Relaxed point defects in Zr2TiN (Immm)

Each is one defect in a periodic cell, named by the atoms that it adds and removes. Nearby atoms may have rearranged, and its site needn't be the most stable one. Unless it was free, the lattice is the bulk crystal's, which may come from another functional.

One interstitial Be atom (BeN16Ti16Zr32, net moment 1.1 μB), relaxed in r2SCAN with the lattice free:
65
Lattice="6.6464 8.1879 0 6.6464 -8.188 0 -6.6464 0 -10.0375" pbc="T T T"
N 0.004 -2.048 -10.024
Ti 6.65 0.013 -10.013
Ti 0.004 4.079 -10.013
Zr 1.67 -6.095 -8.533
Zr -1.667 -2.048 -8.509
Zr 1.674 -2.048 -8.509
Zr 4.962 -2.048 -8.538
Zr -1.663 1.998 -8.533
Zr 1.67 1.998 -8.533
Zr 4.983 2.093 -8.533
Zr 1.691 6.14 -8.538
Be 6.65 -2.048 -6.753
Zr 0.004 -4.111 -6.54
Zr 3.343 -4.094 -6.539
Zr -3.336 -0.003 -6.539
Zr 0.004 0.015 -6.54
Zr 3.343 -0.003 -6.539
Zr 6.65 0.28 -6.521
Zr 0.004 3.812 -6.521
Zr 3.31 4.094 -6.539
N 1.675 -4.081 -5.018
N 4.995 -4.129 -4.991
Ti -1.648 -2.048 -5.018
Ti 1.656 -2.048 -5.018
Ti 5.049 -2.048 -5.028
Ti 8.252 -2.048 -5.028
N -1.668 -0.015 -5.018
N 1.675 -0.015 -5.018
N 4.995 0.033 -4.991
N 8.305 0.033 -4.991
N 1.659 4.059 -4.991
N 4.979 4.107 -5.018
Ti 4.941 -6.173 -4.947
Ti 1.713 -6.112 -4.947
Ti 1.713 2.015 -4.947
Ti 4.941 2.076 -4.947
Zr 3.338 -4.061 -3.472
Zr 6.65 -4.105 -3.454
Zr 0.004 -0.008 -3.483
Zr 3.338 -0.036 -3.472
Zr 6.65 0.009 -3.454
Zr 9.963 -0.036 -3.472
Zr 3.316 4.127 -3.472
Zr 6.65 4.099 -3.483
Zr 4.991 -6.158 -1.544
Zr 1.664 -2.048 -1.536
Zr 4.997 -2.048 -1.532
Zr 8.303 -2.048 -1.532
Zr 1.663 2.03 -1.544
Zr 4.991 2.062 -1.544
Zr 8.309 2.062 -1.544
Zr 4.99 6.14 -1.536
N 6.65 -6.132 -0.02
Ti 3.334 -4.099 -0.021
Ti 6.65 -4.09 -0.025
N 3.336 -2.048 -0.014
N 9.964 -2.048 -0.014
Ti 3.334 0.003 -0.021
Ti 6.65 -0.006 -0.025
Ti 9.966 0.003 -0.021
N 3.327 2.046 -0.018
N 6.65 2.035 -0.02
N 9.973 2.046 -0.018
Ti 3.32 4.089 -0.021
N 6.65 6.14 -0.015
